Relaxed point defects in BaMgO2 (P3121)

Each is one defect in a periodic cell, named by the atoms that it adds and removes. Nearby atoms may have rearranged, and its site needn't be the most stable one. Unless it was free, the lattice is the bulk crystal's, which may come from another functional.

One interstitial Be atom (Ba18BeMg18O36, charge +2), loosely relaxed in r2SCAN:
73
Lattice="8.852 5.1107 0 0 10.2214 0 0 0 13.5059" pbc="T T T"
Ba 1.808 3.247 0.005
Ba 4.848 8.441 0.046
O 0.77 5.787 0.246
O 3.802 10.918 0.237
O 6.6 5.396 0.537
Be 5.953 3.976 0.76
Mg 7.519 7.126 1.17
Mg 1.748 7.221 1.15
Mg 4.538 12.373 1.182
O 6.342 13.027 1.682
O 0.42 2.126 2.002
O 3.395 7.361 2.116
Ba 7.954 10.181 2.238
Ba 2.052 10.192 2.285
O 0.448 8.054 2.404
O 6.337 8.01 2.49
O 3.376 2.801 2.572
Ba 4.565 5.156 2.698
Mg 7.561 13.285 3.258
Mg 1.627 2.878 3.398
Mg 4.655 8.118 3.451
O 0.836 4.479 4.155
O 6.621 4.413 4.301
O 3.752 9.603 4.279
Ba 7.795 6.842 4.513
Ba 1.846 7.011 4.543
O 7.516 11.718 4.536
Ba 4.866 12.024 4.645
O 1.585 1.522 4.812
O 4.59 6.672 4.857
Mg 8.384 10.247 5.534
Mg 5.465 5.157 5.741
Mg 2.486 10.269 5.666
O 7.575 8.728 6.429
O 1.658 8.757 6.54
O 4.565 3.661 6.556
Ba 7.835 13.558 6.715
Ba 1.899 3.404 6.754
Ba 4.877 8.536 6.811
O 0.741 5.889 6.922
O 6.776 5.787 7.041
O 3.752 10.98 7.015
Mg 7.628 7.324 7.832
Mg 1.698 7.297 7.88
Mg 4.622 12.444 7.933
O 0.491 2.23 8.75
O 6.393 12.431 8.718
O 3.436 7.272 8.767
Ba 5.053 5.133 8.982
Ba 2.039 10.21 9.002
Ba 7.975 10.223 8.966
O 6.393 8.058 9.203
O 0.522 7.986 9.319
O 3.479 2.961 9.36
Mg 1.729 2.9 10.147
Mg 4.686 8.078 10.111
Mg 7.61 13.124 10.085
O 3.859 9.603 10.94
O 0.82 4.348 11.04
O 6.79 4.39 11.053
Ba 7.844 6.909 11.115
Ba 2.034 6.731 11.174
Ba 4.935 11.976 11.252
O 1.635 1.444 11.533
O 4.73 6.67 11.516
O 7.579 11.657 11.473
Mg 5.508 5.148 12.312
Mg 2.608 10.193 12.331
Mg 8.387 10.131 12.369
O 7.602 8.524 13.232
O 1.951 8.587 13.209
Ba 8.317 13.526 13.167
O 4.709 3.704 13.394

One interstitial Be atom (Ba18BeMg18O36), loosely relaxed in r2SCAN:
73
Lattice="8.852 5.1107 0 0 10.2214 0 0 0 13.5059" pbc="T T T"
O 3.687 10.981 0.228
O 0.784 5.696 0.266
O 7.061 5.859 0.444
Be 8.666 5.973 0.718
Mg 1.763 7.136 1.127
Mg 4.639 12.422 1.109
Mg 7.3 7.65 1.184
O 0.227 1.966 1.828
O 3.456 7.25 2.066
O 6.327 12.509 2.062
Ba 4.983 5.049 2.307
Ba 2.157 10.077 2.277
Ba 7.918 10.388 2.274
O 3.328 2.898 2.446
O 0.5 7.893 2.488
O 6.335 8.271 2.665
Mg 1.59 2.834 3.279
Mg 4.623 8.035 3.447
Mg 7.63 13.211 3.388
O 0.729 4.331 4.168
O 6.747 4.46 4.258
O 3.776 9.51 4.336
Ba 1.941 6.819 4.527
Ba 7.776 6.908 4.527
Ba 4.894 11.959 4.483
O 1.605 1.429 4.66
O 4.624 6.594 4.79
O 7.595 11.757 4.755
Mg 2.482 10.212 5.64
Mg 8.401 10.203 5.597
Mg 5.49 5.104 5.65
O 4.632 3.567 6.412
O 1.682 8.665 6.484
O 7.523 8.736 6.48
Ba 1.957 3.321 6.675
Ba 4.859 8.479 6.78
Ba 7.865 13.571 6.753
O 0.846 5.76 6.957
O 6.742 5.796 7.018
O 3.702 10.951 7.024
Mg 1.722 7.248 7.867
Mg 7.601 7.317 7.857
Mg 4.643 12.443 7.853
O 0.506 2.226 8.661
O 6.372 12.468 8.733
O 3.449 7.276 8.77
Ba 5.089 5.131 9.049
Ba 2.035 10.195 9.037
Ba 7.937 10.251 8.974
O 3.467 3.072 9.185
O 0.489 7.973 9.233
O 6.389 8.06 9.233
Mg 1.735 2.995 10.005
Mg 4.682 8.052 10.143
Mg 7.616 13.153 10.124
O 0.77 4.363 10.986
O 6.862 4.462 11.045
O 3.727 9.508 11.01
Ba 2.004 6.779 11.192
Ba 7.94 6.951 11.222
Ba 4.79 11.946 11.235
O 1.869 1.564 11.301
O 7.575 11.7 11.442
O 4.776 6.622 11.542
Mg 8.39 10.211 12.349
Mg 5.653 5.14 12.434
Mg 2.24 10.248 12.469
O 1.944 8.412 13.182
O 7.374 8.824 13.194
O 4.725 3.673 13.288
Ba 1.982 3.279 13.39
Ba 4.674 8.55 13.416
Ba 7.948 13.405 13.456

One interstitial Be atom (Ba18BeMg18O36, charge +1, atomic moments summing to 0.3 μB), loosely relaxed in r2SCAN:
73
Lattice="8.852 5.1107 0 0 10.2214 0 0 0 13.5059" pbc="T T T"
Ba 4.855 8.551 0.077
O 3.577 11.079 0.131
O 0.778 5.786 0.248
O 6.596 5.437 0.459
Be 5.937 4.045 0.744
Mg 7.538 7.099 1.157
Mg 1.762 7.221 1.151
Mg 4.664 12.245 1.227
O 6.368 13.208 1.735
O 0.445 2.126 1.995
O 3.419 7.382 2.102
Ba 7.967 10.141 2.245
Ba 2.11 10.204 2.279
O 0.477 8.055 2.416
O 6.373 7.889 2.525
O 3.414 2.802 2.564
Ba 4.6 5.154 2.72
Mg 7.592 13.309 3.279
Mg 1.658 2.884 3.385
Mg 4.683 8.128 3.446
O 0.883 4.465 4.208
O 6.666 4.427 4.351
O 3.715 9.526 4.361
Ba 7.826 6.832 4.513
Ba 1.859 7.028 4.539
O 7.558 11.739 4.557
Ba 4.887 11.962 4.606
O 1.619 1.52 4.798
O 4.589 6.664 4.868
Mg 8.403 10.253 5.541
Mg 5.471 5.158 5.749
Mg 2.466 10.264 5.69
O 7.551 8.747 6.422
O 4.579 3.655 6.56
O 1.618 8.764 6.563
Ba 1.926 3.412 6.723
Ba 7.815 13.542 6.712
Ba 4.864 8.522 6.797
O 0.744 5.884 6.949
O 3.734 10.966 7.036
O 6.764 5.788 7.069
Mg 7.614 7.341 7.823
Mg 1.686 7.301 7.894
Mg 4.62 12.432 7.927
O 0.486 2.261 8.705
O 6.39 12.417 8.715
O 3.428 7.282 8.764
Ba 5.025 5.131 8.988
Ba 2.003 10.223 8.995
Ba 7.975 10.223 8.98
O 6.384 8.07 9.202
O 0.515 7.986 9.337
O 3.472 2.955 9.356
Mg 1.706 2.902 10.119
Mg 4.673 8.089 10.111
Mg 7.597 13.111 10.091
O 3.829 9.608 10.93
O 0.823 4.35 11.029
O 6.763 4.382 11.03
Ba 7.819 6.912 11.124
Ba 2.041 6.714 11.198
Ba 4.917 11.98 11.271
O 1.552 1.41 11.441
O 4.721 6.681 11.5
O 7.582 11.637 11.465
Mg 5.485 5.15 12.289
Mg 2.521 10.187 12.281
Mg 8.403 10.113 12.384
O 7.608 8.506 13.234
O 1.923 8.577 13.197
Ba 8.275 13.482 13.213
O 4.727 3.682 13.373
Ba 1.885 3.182 13.498
